Relaxed structures from a DFT study of one Nb atom on free-standing monolayer 1H-MoS2 with one Mo vacancy

They can include metastable forms and reference structures, such as a clean host or a free molecule. Learned potentials proposed many of the starting structures, and made any amorphous part.

A slab (Mo26NbS54, net moment 3 μB), relaxed in r2SCAN+rVV10:
81
Lattice="14.2758 8.2421 0 -14.2758 8.2421 0 0 0 17" pbc="T T F"
S -3.175 1.833 6.949
S 3.173 1.833 6.948
S -0.001 1.885 6.932
S -7.919 4.572 6.942
S -4.755 4.58 6.945
S -1.591 4.6 6.946
S 1.588 4.6 6.945
S 4.753 4.58 6.944
S 7.917 4.572 6.942
S -9.496 7.32 6.944
S -6.337 7.321 6.941
S -3.173 7.334 6.942
S -0.001 7.339 6.943
S 3.171 7.334 6.941
S 6.335 7.321 6.942
S 9.494 7.32 6.945
S 12.644 7.3 6.939
S -7.934 10.069 6.945
S -4.767 10.068 6.943
S -1.589 10.076 6.944
S 1.587 10.076 6.944
S 4.765 10.068 6.942
S 7.932 10.069 6.945
S -3.197 12.803 6.944
S 3.195 12.804 6.943
S 1.629 15.542 6.939
S -0.001 12.825 6.952
Nb 0 0.019 8.499
Mo -4.758 2.748 8.5
Mo 4.756 2.748 8.5
Mo -1.6 2.772 8.5
Mo 1.597 2.771 8.5
Mo -9.501 5.488 8.499
Mo -6.339 5.491 8.5
Mo -3.174 5.508 8.501
Mo -0.001 5.512 8.5
Mo 3.171 5.508 8.5
Mo 6.337 5.491 8.5
Mo 9.499 5.487 8.5
Mo -11.081 8.234 8.499
Mo -7.917 8.235 8.5
Mo -4.759 8.241 8.5
Mo -1.589 8.249 8.5
Mo 1.587 8.249 8.5
Mo 4.757 8.241 8.5
Mo 7.915 8.236 8.5
Mo 11.079 8.234 8.5
Mo -6.353 10.985 8.5
Mo -3.182 10.979 8.5
Mo -0.001 10.995 8.499
Mo 3.18 10.979 8.499
Mo 6.351 10.985 8.5
Mo -1.62 13.714 8.5
Mo 1.618 13.713 8.499
S -0.001 12.825 10.046
S -3.175 1.833 10.052
S 3.173 1.832 10.051
S -0.001 1.884 10.068
S -7.92 4.572 10.058
S -4.755 4.58 10.056
S -1.59 4.6 10.055
S 1.589 4.6 10.055
S 4.753 4.58 10.056
S 7.917 4.572 10.058
S -9.496 7.319 10.055
S -6.337 7.321 10.059
S -3.173 7.334 10.059
S -0.001 7.339 10.057
S 3.171 7.334 10.058
S 6.335 7.321 10.059
S 9.494 7.319 10.055
S 12.645 7.3 10.06
S -7.934 10.069 10.055
S -4.768 10.069 10.058
S -1.588 10.077 10.056
S 1.587 10.077 10.056
S 4.765 10.069 10.057
S 7.931 10.069 10.056
S -3.197 12.804 10.056
S 3.195 12.804 10.055
S 1.629 15.542 10.06
